Relaxed structures from a DFT study of Si substituting for Cu at the (112)[1-10] symmetric tilt grain boundary in θ-CuAl2

They can include metastable forms and reference structures, such as a clean host or a free molecule. Learned potentials proposed many of the starting structures, and made any amorphous part.

A periodic cell (Al92Cu45Si), relaxed in r2SCAN with the first 26 atoms held:
138
Lattice="8.4873 4.8752 0 0 9.7504 0 0 0 24.1337" pbc="T T T"
Cu 2.206 10.492 0.028
Al 5.259 6.214 0.235
Cu 5.397 8.657 0.212
Al 5.373 11.349 0.301
Al 1.018 3.475 0.866
Al 1.043 8.431 1.056
Cu 7.33 7.245 1.544
Cu 3.241 7.186 1.645
Cu 7.439 12.091 1.563
Cu 3.236 2.311 1.651
Al 3.938 4.649 1.85
Al 6.684 4.675 1.794
Al 3.839 9.618 1.832
Al 6.823 9.653 1.849
Cu 1.075 7.252 22.241
Cu 5.279 7.357 22.188
Al 4.603 9.841 22.171
Cu 5.276 12.266 22.185
Cu 1.073 2.346 22.286
Al 7.438 8.477 22.813
Al 7.352 13.242 23.09
Al 3.236 3.047 23.456
Al 3.141 7.976 23.458
Al 8.261 5.855 23.911
Al 8.46 10.733 23.936
Cu 2.489 5.522 24.067
Al 1.077 1.106 2.404
Al 1.121 5.877 2.392
Al 5.316 7.283 3.087
Al 5.337 12.115 3.076
Cu 7.441 6.029 3.737
Al 2.406 3.524 3.812
Cu 3.211 5.997 3.812
Al 2.422 8.4 3.816
Al 8.239 8.415 3.785
Cu 3.204 10.884 3.83
Cu 7.478 10.916 3.797
Al 8.241 13.314 3.767
Al 5.329 4.724 4.445
Al 5.331 9.601 4.461
Al 1.072 1.196 5.211
Al 1.092 6.074 5.221
Cu 7.442 4.818 5.836
Al 6.679 7.254 5.844
Al 3.973 2.359 5.891
Cu 3.193 4.783 5.893
Al 3.97 7.232 5.885
Cu 3.207 9.671 5.894
Cu 7.443 9.688 5.862
Al 6.668 12.139 5.856
Al 1.063 3.541 6.516
Al 1.069 8.418 6.504
Al 5.306 4.87 7.243
Al 5.326 9.765 7.301
Al 8.242 6.094 7.907
Cu 7.435 8.465 7.942
Al 8.241 10.984 7.901
Cu 7.441 13.354 7.942
Cu 3.175 3.582 7.981
Al 2.409 6.052 7.965
Cu 3.192 8.452 7.97
Al 2.416 10.922 7.966
Al 5.304 7.213 8.603
Al 5.319 12.106 8.636
Al 1.041 3.6 9.307
Al 1.058 8.697 9.27
Al 6.535 4.97 9.713
Al 6.746 9.85 9.834
Al 3.913 9.661 9.983
Cu 3.188 2.321 10.113
Al 3.755 4.789 10.052
Cu 3.152 7.273 10.125
Cu 7.362 7.305 10.195
Cu 7.35 12.307 10.271
Al 0.988 6.088 10.587
Al 1.111 1.39 11.078
Al 5.305 6.584 11.445
Al 5.2 11.473 11.401
Al 0.363 8.719 11.831
Al 0.016 3.881 11.856
Cu 5.977 9.056 11.98
Si 6.328 4.115 12.097
Cu 2.99 5.924 12.202
Al 3.055 3.284 12.344
Al 3.291 8.384 12.349
Al 7.533 11.151 12.907
Al 7.46 6.234 13.185
Cu 1.062 2.549 13.646
Cu 1.203 7.418 13.671
Cu 5.283 12.421 13.656
Cu 5.288 7.464 13.753
Al 1.604 5 13.906
Al 1.852 9.976 13.872
Al 4.604 10.027 13.915
Al 4.493 5.099 13.969
Al 7.384 8.793 14.472
Al 7.478 13.511 14.523
Al 3.167 2.541 15.133
Al 3.206 7.383 15.223
Cu 1.093 8.622 15.845
Al 0.267 1.323 15.855
Cu 1.016 3.72 15.873
Cu 5.303 3.763 15.877
Al 0.265 6.233 15.881
Al 6.088 6.241 15.891
Cu 5.295 8.674 15.896
Al 6.099 11.132 15.91
Al 3.157 5.032 16.543
Al 3.176 9.952 16.549
Al 7.399 8.557 17.308
Al 7.417 13.428 17.312
Al 1.813 2.49 17.948
Cu 1.046 4.936 17.939
Cu 1.038 9.807 17.93
Cu 5.28 4.957 17.963
Al 1.813 7.375 17.959
Al 4.525 7.404 17.975
Cu 5.285 9.843 17.993
Al 4.51 12.275 17.962
Al 7.403 6.212 18.596
Al 7.407 11.083 18.609
Al 3.16 4.855 19.375
Al 3.152 9.738 19.371
Cu 1.022 1.248 20.02
Al 0.221 3.624 19.992
Cu 1.024 6.121 20.021
Al 0.229 8.508 20.005
Al 6.05 3.691 20.056
Cu 5.275 6.158 20.053
Al 6.046 8.577 20.078
Cu 5.272 11.027 20.077
Al 3.138 2.511 20.696
Al 3.143 7.398 20.687
Al 7.393 5.94 21.378
Al 7.404 10.93 21.402
Al 1.735 4.75 21.914
Al 1.761 9.659 21.926
Al 4.551 4.928 22.079

A periodic cell (Al92Cu45Si), relaxed in r2SCAN with the first 26 atoms held:
138
Lattice="8.4873 4.8752 0 0 9.7504 0 0 0 24.1337" pbc="T T T"
Cu 2.206 10.492 0.028
Al 5.259 6.214 0.235
Cu 5.397 8.657 0.212
Al 5.373 11.349 0.301
Al 1.018 3.475 0.866
Al 1.043 8.431 1.056
Cu 7.33 7.245 1.544
Cu 3.241 7.186 1.645
Cu 7.439 12.091 1.563
Cu 3.236 2.311 1.651
Al 3.938 4.649 1.85
Al 6.684 4.675 1.794
Al 3.839 9.618 1.832
Al 6.823 9.653 1.849
Cu 1.075 7.252 22.241
Cu 5.279 7.357 22.188
Al 4.603 9.841 22.171
Cu 5.276 12.266 22.185
Cu 1.073 2.346 22.286
Al 7.438 8.477 22.813
Al 7.352 13.242 23.09
Al 3.236 3.047 23.456
Al 3.141 7.976 23.458
Al 8.261 5.855 23.911
Al 8.46 10.733 23.936
Cu 2.489 5.522 24.067
Al 1.081 1.105 2.405
Al 1.125 5.878 2.39
Al 5.318 7.289 3.087
Al 5.344 12.123 3.076
Cu 7.444 6.035 3.741
Al 2.412 3.53 3.818
Cu 3.222 6.001 3.813
Al 2.431 8.403 3.82
Al 8.243 8.421 3.785
Cu 3.213 10.891 3.83
Cu 7.484 10.923 3.798
Al 8.248 13.322 3.77
Al 5.341 4.73 4.457
Al 5.342 9.608 4.461
Al 1.083 1.208 5.212
Al 1.105 6.084 5.217
Cu 7.457 4.833 5.843
Al 3.991 2.367 5.893
Cu 3.214 4.797 5.897
Al 3.99 7.241 5.886
Al 6.697 7.264 5.861
Cu 3.22 9.681 5.893
Cu 7.456 9.702 5.863
Al 6.685 12.155 5.859
Al 1.082 3.551 6.516
Al 1.085 8.431 6.508
Al 5.338 4.895 7.285
Al 5.339 9.764 7.3
Al 8.241 6.115 7.933
Cu 7.458 8.488 7.944
Al 8.261 11.005 7.9
Cu 7.462 13.383 7.946
Cu 3.209 3.597 7.979
Al 2.441 6.057 7.97
Cu 3.211 8.461 7.965
Al 2.427 10.94 7.959
Al 5.339 7.218 8.631
Al 5.342 12.115 8.617
Al 1.069 3.634 9.3
Al 1.089 8.729 9.279
Al 6.667 4.959 9.839
Al 6.757 9.877 9.827
Al 3.965 9.691 9.954
Cu 3.201 2.342 10.101
Al 3.839 4.784 10.056
Cu 3.178 7.284 10.119
Cu 7.386 7.366 10.227
Cu 7.388 12.287 10.241
Al 1.014 6.111 10.519
Al 1.126 1.412 11.012
Al 5.298 6.594 11.422
Al 5.211 11.563 11.388
Al 0.27 8.796 11.805
Al 0.069 3.966 11.868
Cu 5.988 9.067 11.957
Cu 6.346 4.108 12.121
Cu 2.967 5.931 12.2
Al 3.094 3.267 12.35
Al 3.331 8.416 12.3
Al 7.43 11.204 12.844
Al 7.475 6.244 13.042
Cu 1.043 2.583 13.648
Si 1.206 7.356 13.635
Cu 5.293 7.473 13.734
Cu 5.242 12.345 13.714
Al 4.641 5.056 13.849
Al 1.88 10.046 13.822
Al 4.615 9.993 13.914
Al 1.776 4.935 14.023
Al 7.391 8.813 14.45
Al 7.341 13.618 14.498
Al 3.147 2.52 15.159
Al 3.277 7.364 15.279
Cu 1.054 8.57 15.718
Al 0.245 1.293 15.812
Cu 0.987 3.694 15.903
Cu 5.243 3.769 15.897
Al 0.213 6.178 15.933
Al 6.067 6.23 15.892
Cu 5.316 8.667 15.895
Al 6.064 11.143 15.897
Al 3.148 9.917 16.525
Al 3.13 5.02 16.562
Al 7.382 8.537 17.323
Al 7.39 13.411 17.281
Al 1.792 7.362 17.924
Cu 1.015 9.777 17.882
Al 1.791 2.456 17.951
Cu 1.028 4.908 17.969
Cu 5.254 4.951 17.975
Al 4.503 7.405 17.979
Cu 5.267 9.843 17.982
Al 4.485 12.269 17.979
Al 7.394 6.183 18.587
Al 7.393 11.079 18.611
Al 3.131 9.729 19.347
Al 3.145 4.85 19.398
Cu 1.01 1.224 20.012
Al 0.206 3.604 20.008
Cu 1.016 6.123 20.024
Al 0.226 8.503 19.985
Al 6.044 3.687 20.056
Cu 5.265 6.159 20.051
Al 6.033 8.574 20.072
Cu 5.267 11.02 20.073
Al 3.13 2.494 20.695
Al 3.139 7.398 20.689
Al 7.388 5.94 21.374
Al 7.401 10.924 21.404
Al 1.728 4.748 21.917
Al 1.759 9.656 21.922
Al 4.544 4.929 22.078

A periodic cell (Al92Cu45Si), relaxed in r2SCAN with the first 26 atoms held:
138
Lattice="8.4873 4.8752 0 0 9.7504 0 0 0 24.1337" pbc="T T T"
Cu 2.206 10.492 0.028
Al 5.259 6.214 0.235
Cu 5.397 8.657 0.212
Al 5.373 11.349 0.301
Al 1.018 3.475 0.866
Al 1.043 8.431 1.056
Cu 7.33 7.245 1.544
Cu 3.241 7.186 1.645
Cu 7.439 12.091 1.563
Cu 3.236 2.311 1.651
Al 3.938 4.649 1.85
Al 6.684 4.675 1.794
Al 3.839 9.618 1.832
Al 6.823 9.653 1.849
Cu 1.075 7.252 22.241
Cu 5.279 7.357 22.188
Al 4.603 9.841 22.171
Cu 5.276 12.266 22.185
Cu 1.073 2.346 22.286
Al 7.438 8.477 22.813
Al 7.352 13.242 23.09
Al 3.236 3.047 23.456
Al 3.141 7.976 23.458
Al 8.261 5.855 23.911
Al 8.46 10.733 23.936
Cu 2.489 5.522 24.067
Al 1.093 1.106 2.403
Al 1.134 5.874 2.394
Al 5.325 7.284 3.083
Al 5.351 12.108 3.073
Cu 7.46 6.028 3.731
Al 2.426 3.526 3.822
Cu 3.234 5.998 3.815
Al 2.45 8.402 3.828
Al 8.257 8.412 3.785
Cu 3.23 10.886 3.834
Cu 7.498 10.9 3.802
Al 8.268 13.3 3.75
Al 5.353 4.718 4.429
Al 5.366 9.597 4.477
Al 1.109 1.204 5.2
Al 1.12 6.061 5.222
Cu 7.482 4.793 5.803
Al 4.015 2.371 5.891
Cu 3.239 4.797 5.899
Al 4.01 7.245 5.885
Al 6.717 7.246 5.861
Cu 3.249 9.685 5.906
Cu 7.49 9.66 5.892
Al 6.715 12.106 5.855
Al 1.124 3.537 6.548
Al 1.133 8.412 6.502
Al 5.384 4.867 7.228
Al 5.378 9.749 7.325
Al 8.332 6.009 7.814
Al 8.308 10.966 7.926
Cu 7.515 13.328 7.896
Cu 3.262 3.627 7.994
Al 2.471 6.075 7.99
Cu 7.503 8.447 8.023
Cu 3.231 8.489 7.991
Al 2.485 10.951 7.993
Al 5.294 7.19 8.561
Al 5.371 12.112 8.593
Al 1.12 8.689 9.321
Al 1.174 3.833 9.364
Al 6.603 4.863 9.742
Al 6.769 9.925 9.89
Si 7.552 7.175 10.01
Al 4.008 9.738 10.032
Cu 3.215 2.402 10.111
Al 3.885 4.841 10.13
Cu 3.218 7.293 10.128
Cu 7.458 12.306 10.186
Al 1.029 6.178 10.875
Al 1.282 1.407 11.184
Al 5.389 6.788 11.373
Al 5.275 11.763 11.367
Al 0.127 8.862 11.839
Al 8.338 8.761 11.873
Cu 6.185 4.333 12.099
Cu 5.833 9.335 12.052
Cu 3.109 6.041 12.3
Al 3.175 8.498 12.292
Al 3.114 3.363 12.376
Al 7.413 11.207 12.984
Al 7.366 6.242 13.296
Cu 1.003 2.592 13.595
Cu 1.1 7.459 13.593
Cu 5.205 7.538 13.703
Cu 5.217 12.405 13.72
Al 1.544 5.04 13.827
Al 1.73 9.996 13.881
Al 4.569 5.096 13.982
Al 4.441 10.068 13.985
Al 7.303 8.842 14.481
Al 7.361 13.544 14.49
Al 3.104 2.562 15.142
Al 3.127 7.386 15.14
Cu 0.978 3.758 15.835
Cu 1.005 8.627 15.822
Al 0.209 1.356 15.857
Cu 5.236 3.779 15.925
Al 0.224 6.245 15.851
Al 6.022 6.288 15.92
Cu 5.221 8.681 15.9
Al 6.042 11.15 15.912
Al 3.112 5.075 16.529
Al 3.11 9.947 16.543
Al 7.354 8.572 17.294
Al 7.369 13.441 17.298
Al 1.768 2.507 17.93
Cu 1.001 4.942 17.927
Al 1.764 7.381 17.928
Cu 0.995 9.818 17.917
Cu 5.241 4.976 17.982
Al 4.464 7.42 17.984
Cu 5.242 9.858 17.991
Al 4.463 12.287 17.982
Al 7.371 6.226 18.597
Al 7.374 11.091 18.605
Al 3.123 4.867 19.372
Al 3.117 9.745 19.366
Cu 0.998 1.252 20.014
Al 0.196 3.631 19.991
Cu 0.999 6.131 20.013
Al 0.209 8.515 20
Al 6.03 3.7 20.056
Cu 5.251 6.168 20.058
Al 6.02 8.582 20.068
Cu 5.249 11.033 20.076
Al 3.12 2.519 20.694
Al 3.127 7.405 20.688
Al 7.38 5.936 21.381
Al 7.392 10.924 21.404
Al 1.723 4.751 21.91
Al 1.756 9.661 21.922
Al 4.532 4.932 22.079

A periodic cell (Al92Cu45Si), relaxed in r2SCAN with the first 26 atoms held:
138
Lattice="8.4873 4.8752 0 0 9.7504 0 0 0 24.1337" pbc="T T T"
Cu 2.206 10.492 0.028
Al 5.259 6.214 0.235
Cu 5.397 8.657 0.212
Al 5.373 11.349 0.301
Al 1.018 3.475 0.866
Al 1.043 8.431 1.056
Cu 7.33 7.245 1.544
Cu 3.241 7.186 1.645
Cu 7.439 12.091 1.563
Cu 3.236 2.311 1.651
Al 3.938 4.649 1.85
Al 6.684 4.675 1.794
Al 3.839 9.618 1.832
Al 6.823 9.653 1.849
Cu 1.075 7.252 22.241
Cu 5.279 7.357 22.188
Al 4.603 9.841 22.171
Cu 5.276 12.266 22.185
Cu 1.073 2.346 22.286
Al 7.438 8.477 22.813
Al 7.352 13.242 23.09
Al 3.236 3.047 23.456
Al 3.141 7.976 23.458
Al 8.261 5.855 23.911
Al 8.46 10.733 23.936
Cu 2.489 5.522 24.067
Al 1.086 1.105 2.405
Al 1.129 5.877 2.391
Al 5.322 7.279 3.09
Al 5.345 12.111 3.073
Cu 7.454 6.022 3.739
Al 2.418 3.52 3.822
Cu 3.227 5.988 3.815
Al 2.439 8.39 3.822
Al 8.25 8.409 3.776
Cu 3.216 10.88 3.833
Cu 7.492 10.912 3.796
Al 8.258 13.309 3.765
Al 5.35 4.716 4.452
Al 5.348 9.599 4.46
Al 1.092 1.19 5.218
Al 1.114 6.058 5.219
Cu 7.471 4.806 5.839
Al 3.994 2.349 5.893
Cu 3.232 4.778 5.9
Al 3.996 7.222 5.892
Al 6.709 7.241 5.853
Cu 3.227 9.66 5.898
Cu 7.468 9.674 5.856
Al 6.697 12.123 5.854
Al 1.104 3.532 6.521
Al 1.101 8.406 6.511
Al 5.357 4.869 7.279
Al 5.346 9.735 7.288
Al 8.268 6.069 7.915
Cu 7.48 8.464 7.936
Al 8.306 10.97 7.889
Cu 7.477 13.328 7.931
Cu 3.226 3.578 7.989
Al 2.467 6.03 7.987
Cu 3.223 8.446 7.977
Al 2.437 10.918 7.972
Al 5.359 7.199 8.618
Al 5.351 12.085 8.608
Al 1.093 3.67 9.318
Al 1.098 8.642 9.297
Al 6.702 4.899 9.824
Al 6.739 9.849 9.78
Al 3.934 9.695 9.998
Cu 3.211 2.341 10.12
Al 3.869 4.764 10.087
Cu 3.214 7.242 10.107
Cu 7.468 7.269 10.118
Cu 7.416 12.223 10.224
Al 1.047 6.11 10.734
Al 1.151 1.365 11.011
Al 5.345 6.619 11.358
Al 5.243 11.68 11.401
Al 0.208 8.774 11.822
Al 8.467 8.767 11.839
Si 5.862 9.175 12
Cu 6.279 4.178 12.118
Cu 3.084 6.006 12.273
Al 3.087 8.463 12.267
Al 3.081 3.322 12.374
Al 7.465 11.217 12.966
Al 7.451 6.237 13.09
Cu 1.017 2.611 13.643
Cu 1.129 7.46 13.645
Cu 5.242 7.548 13.653
Cu 5.217 12.387 13.741
Al 1.695 10.017 13.848
Al 1.566 5.048 13.853
Al 4.627 5.085 13.908
Al 4.386 10.085 13.968
Al 7.371 8.809 14.487
Al 7.381 13.59 14.486
Al 3.158 7.392 15.14
Al 3.115 2.575 15.168
Cu 1.021 8.649 15.822
Al 0.209 1.369 15.855
Cu 1.004 3.771 15.863
Cu 5.253 3.798 15.909
Al 0.234 6.262 15.868
Al 6.035 6.282 15.901
Cu 5.246 8.685 15.854
Al 6.062 11.145 15.866
Al 3.131 5.093 16.537
Al 3.125 9.953 16.541
Al 7.365 8.577 17.293
Al 7.38 13.449 17.297
Al 1.783 2.514 17.941
Cu 1.011 4.953 17.939
Al 1.776 7.393 17.937
Cu 1.009 9.831 17.915
Cu 5.251 4.977 17.979
Al 4.485 7.422 17.961
Cu 5.258 9.861 17.964
Al 4.487 12.29 17.975
Al 7.378 6.234 18.595
Al 7.382 11.102 18.599
Al 3.132 4.872 19.376
Al 3.132 9.747 19.357
Cu 1.006 1.257 20.016
Al 0.197 3.636 19.992
Cu 1.005 6.138 20.017
Al 0.218 8.523 19.998
Al 6.038 3.703 20.057
Cu 5.254 6.172 20.056
Al 6.022 8.583 20.06
Cu 5.258 11.03 20.069
Al 3.128 2.518 20.692
Al 3.131 7.412 20.687
Al 7.382 5.948 21.375
Al 7.394 10.925 21.401
Al 1.722 4.753 21.911
Al 1.759 9.663 21.922
Al 4.536 4.932 22.077

A periodic cell (Al92Cu45Si), relaxed in r2SCAN with the first 26 atoms held:
138
Lattice="8.4873 4.8752 0 0 9.7504 0 0 0 24.1337" pbc="T T T"
Cu 2.206 10.492 0.028
Al 5.259 6.214 0.235
Cu 5.397 8.657 0.212
Al 5.373 11.349 0.301
Al 1.018 3.475 0.866
Al 1.043 8.431 1.056
Cu 7.33 7.245 1.544
Cu 3.241 7.186 1.645
Cu 7.439 12.091 1.563
Cu 3.236 2.311 1.651
Al 3.938 4.649 1.85
Al 6.684 4.675 1.794
Al 3.839 9.618 1.832
Al 6.823 9.653 1.849
Cu 1.075 7.252 22.241
Cu 5.279 7.357 22.188
Al 4.603 9.841 22.171
Cu 5.276 12.266 22.185
Cu 1.073 2.346 22.286
Al 7.438 8.477 22.813
Al 7.352 13.242 23.09
Al 3.236 3.047 23.456
Al 3.141 7.976 23.458
Al 8.261 5.855 23.911
Al 8.46 10.733 23.936
Cu 2.489 5.522 24.067
Al 1.091 1.106 2.403
Al 1.132 5.876 2.393
Al 5.321 7.279 3.084
Al 5.347 12.126 3.07
Cu 7.455 6.036 3.735
Al 2.426 3.526 3.836
Cu 3.23 5.982 3.818
Al 2.437 8.386 3.817
Al 8.258 8.423 3.77
Cu 3.226 10.889 3.831
Cu 7.493 10.931 3.793
Al 8.257 13.328 3.762
Al 5.357 9.605 4.443
Al 5.343 4.726 4.467
Al 1.098 1.215 5.198
Al 1.125 6.074 5.221
Cu 7.473 4.847 5.834
Al 6.697 7.28 5.834
Cu 7.472 9.712 5.846
Al 6.698 12.168 5.843
Al 4.006 2.36 5.915
Cu 3.225 4.772 5.942
Al 3.996 7.209 5.894
Cu 3.243 9.648 5.871
Al 1.105 3.545 6.542
Al 1.104 8.432 6.508
Al 5.348 4.883 7.303
Al 5.34 9.761 7.282
Al 8.282 6.154 7.894
Cu 7.455 8.527 7.914
Al 2.427 10.866 7.879
Al 8.297 11.039 7.878
Cu 7.517 13.422 7.927
Al 2.464 6.039 8.011
Cu 3.213 8.456 7.974
Cu 3.213 3.545 8.116
Al 5.449 12.113 8.548
Al 5.353 7.225 8.588
Al 1.001 3.949 9.324
Al 1.104 8.751 9.36
Al 6.763 5.032 9.834
Al 6.815 9.923 9.846
Al 4.096 9.607 9.975
Si 3.15 2.258 10.118
Al 3.982 4.861 10.1
Cu 3.178 7.272 10.12
Cu 7.449 7.426 10.111
Cu 7.412 12.332 10.16
Al 1.014 6.266 10.958
Al 0.982 1.425 11.136
Al 5.377 6.816 11.365
Al 5.334 11.617 11.396
Al 0.027 8.805 11.896
Al 8.465 8.806 11.881
Cu 6.015 4.288 12.014
Cu 5.973 9.211 12.023
Cu 3.159 5.978 12.274
Al 3.189 8.443 12.288
Al 3.174 3.35 12.408
Al 7.368 6.202 13.228
Al 7.415 11.103 13.162
Cu 1.035 2.56 13.601
Cu 1.105 7.421 13.589
Cu 5.203 7.487 13.711
Cu 5.227 12.369 13.724
Al 1.743 9.964 13.842
Al 1.629 5.014 13.88
Al 4.496 10.016 13.944
Al 4.573 5.071 14.021
Al 7.336 8.71 14.5
Al 7.352 13.546 14.507
Al 3.121 2.516 15.164
Al 3.13 7.363 15.158
Al 0.233 1.321 15.842
Cu 1.014 8.603 15.812
Cu 0.997 3.717 15.851
Cu 5.248 3.746 15.936
Al 0.229 6.212 15.855
Al 6.051 6.256 15.933
Cu 5.231 8.645 15.899
Al 6.047 11.111 15.905
Al 3.121 5.043 16.548
Al 3.119 9.91 16.537
Al 7.364 8.545 17.301
Al 7.38 13.413 17.306
Al 1.775 2.48 17.934
Cu 1.006 4.921 17.931
Al 1.764 7.362 17.931
Cu 1.003 9.795 17.916
Cu 5.248 4.955 17.99
Al 4.473 7.395 17.984
Cu 5.248 9.832 17.987
Al 4.472 12.264 17.988
Al 7.379 6.204 18.597
Al 7.379 11.071 18.603
Al 3.129 4.856 19.38
Al 3.123 9.735 19.362
Cu 1.001 1.24 20.014
Al 0.202 3.618 19.995
Cu 1.001 6.119 20.014
Al 0.213 8.504 20.003
Al 6.035 3.688 20.061
Cu 5.258 6.159 20.063
Al 6.028 8.571 20.069
Cu 5.257 11.019 20.074
Al 3.125 2.504 20.695
Al 3.127 7.395 20.687
Al 7.384 5.938 21.382
Al 7.394 10.926 21.404
Al 1.725 4.749 21.911
Al 1.762 9.659 21.92
Al 4.535 4.929 22.081

A periodic cell (Al92Cu45Si), relaxed in r2SCAN with the first 26 atoms held:
138
Lattice="8.4873 4.8752 0 0 9.7504 0 0 0 24.1337" pbc="T T T"
Cu 2.206 10.492 0.028
Al 5.259 6.214 0.235
Cu 5.397 8.657 0.212
Al 5.373 11.349 0.301
Al 1.018 3.475 0.866
Al 1.043 8.431 1.056
Cu 7.33 7.245 1.544
Cu 3.241 7.186 1.645
Cu 7.439 12.091 1.563
Cu 3.236 2.311 1.651
Al 3.938 4.649 1.85
Al 6.684 4.675 1.794
Al 3.839 9.618 1.832
Al 6.823 9.653 1.849
Cu 1.075 7.252 22.241
Cu 5.279 7.357 22.188
Al 4.603 9.841 22.171
Cu 5.276 12.266 22.185
Cu 1.073 2.346 22.286
Al 7.438 8.477 22.813
Al 7.352 13.242 23.09
Al 3.236 3.047 23.456
Al 3.141 7.976 23.458
Al 8.261 5.855 23.911
Al 8.46 10.733 23.936
Cu 2.489 5.522 24.067
Al 1.093 1.102 2.406
Al 1.138 5.878 2.387
Al 5.329 7.274 3.083
Al 5.348 12.122 3.071
Cu 7.463 6.015 3.742
Al 2.433 3.533 3.826
Cu 3.239 5.998 3.812
Al 2.443 8.4 3.823
Al 8.267 8.403 3.759
Cu 3.227 10.89 3.834
Cu 7.5 10.922 3.785
Al 8.264 13.314 3.768
Al 5.354 9.6 4.436
Al 5.364 4.722 4.465
Al 1.102 1.193 5.213
Al 1.129 6.086 5.205
Al 6.72 7.233 5.836
Cu 7.481 9.672 5.817
Al 4.013 2.38 5.882
Cu 3.248 4.813 5.907
Cu 7.492 4.794 5.863
Al 4.012 7.248 5.888
Cu 3.239 9.681 5.897
Al 6.71 12.132 5.862
Al 1.14 3.548 6.509
Al 1.127 8.417 6.552
Al 5.378 9.742 7.246
Al 5.382 4.878 7.303
Al 8.324 10.904 7.828
Al 8.317 6.085 7.897
Cu 7.529 8.466 7.883
Cu 3.228 3.639 8.003
Al 2.48 6.081 7.998
Cu 3.26 8.494 7.984
Al 2.482 10.963 7.976
Cu 7.509 13.334 8.002
Al 5.286 12.079 8.541
Al 5.376 7.239 8.568
Al 1.125 3.82 9.36
Al 1.185 8.816 9.39
Al 6.643 9.728 9.76
Al 6.754 5.036 9.874
Si 7.494 12.119 10.013
Cu 3.216 2.406 10.119
Al 4.01 4.841 10.093
Cu 3.192 7.296 10.111
Cu 7.546 7.361 10.066
Al 3.935 9.76 10.072
Al 1.153 1.414 11.095
Al 1.133 6.228 11.055
Al 5.413 7.018 11.291
Al 5.335 11.777 11.359
Al 8.378 8.828 11.857
Al 8.407 13.705 11.87
Cu 5.866 4.553 12.109
Cu 5.904 9.386 12.08
Cu 3.308 6.002 12.281
Al 3.149 8.464 12.302
Al 3.136 3.361 12.363
Al 7.392 6.294 13.153
Al 7.367 11.135 13.246
Cu 1.016 2.62 13.597
Cu 1.036 7.472 13.566
Cu 5.178 7.498 13.687
Cu 5.223 12.423 13.722
Al 1.604 5.061 13.819
Al 1.667 10.001 13.803
Al 4.418 10.068 13.985
Al 4.456 5.076 14.146
Al 7.305 8.72 14.497
Al 7.317 13.654 14.497
Al 3.104 2.553 15.136
Al 3.1 7.392 15.141
Al 0.227 1.361 15.839
Cu 0.986 3.759 15.839
Al 0.228 6.239 15.842
Cu 0.992 8.638 15.797
Al 6.048 6.286 15.944
Cu 5.203 8.662 15.894
Al 6.039 11.128 15.912
Cu 5.254 3.752 15.966
Al 3.104 9.944 16.531
Al 3.105 5.071 16.571
Al 7.351 8.57 17.293
Al 7.379 13.432 17.311
Al 1.769 2.503 17.924
Cu 0.994 4.941 17.926
Al 1.753 7.389 17.926
Cu 0.996 9.82 17.91
Cu 5.241 4.973 18.003
Al 4.455 7.41 17.986
Cu 5.238 9.846 17.987
Al 4.459 12.278 18.003
Al 7.372 6.222 18.604
Al 7.37 11.085 18.606
Al 3.122 4.864 19.39
Al 3.115 9.742 19.361
Cu 0.999 1.254 20.014
Al 0.195 3.629 19.989
Cu 0.998 6.128 20.01
Al 0.211 8.516 20.001
Al 6.032 3.696 20.065
Cu 5.249 6.17 20.067
Al 6.02 8.579 20.065
Cu 5.252 11.025 20.076
Al 3.124 2.513 20.697
Al 3.122 7.406 20.69
Al 7.38 5.936 21.384
Al 7.393 10.923 21.404
Al 1.719 4.752 21.912
Al 1.759 9.66 21.92
Al 4.531 4.931 22.083
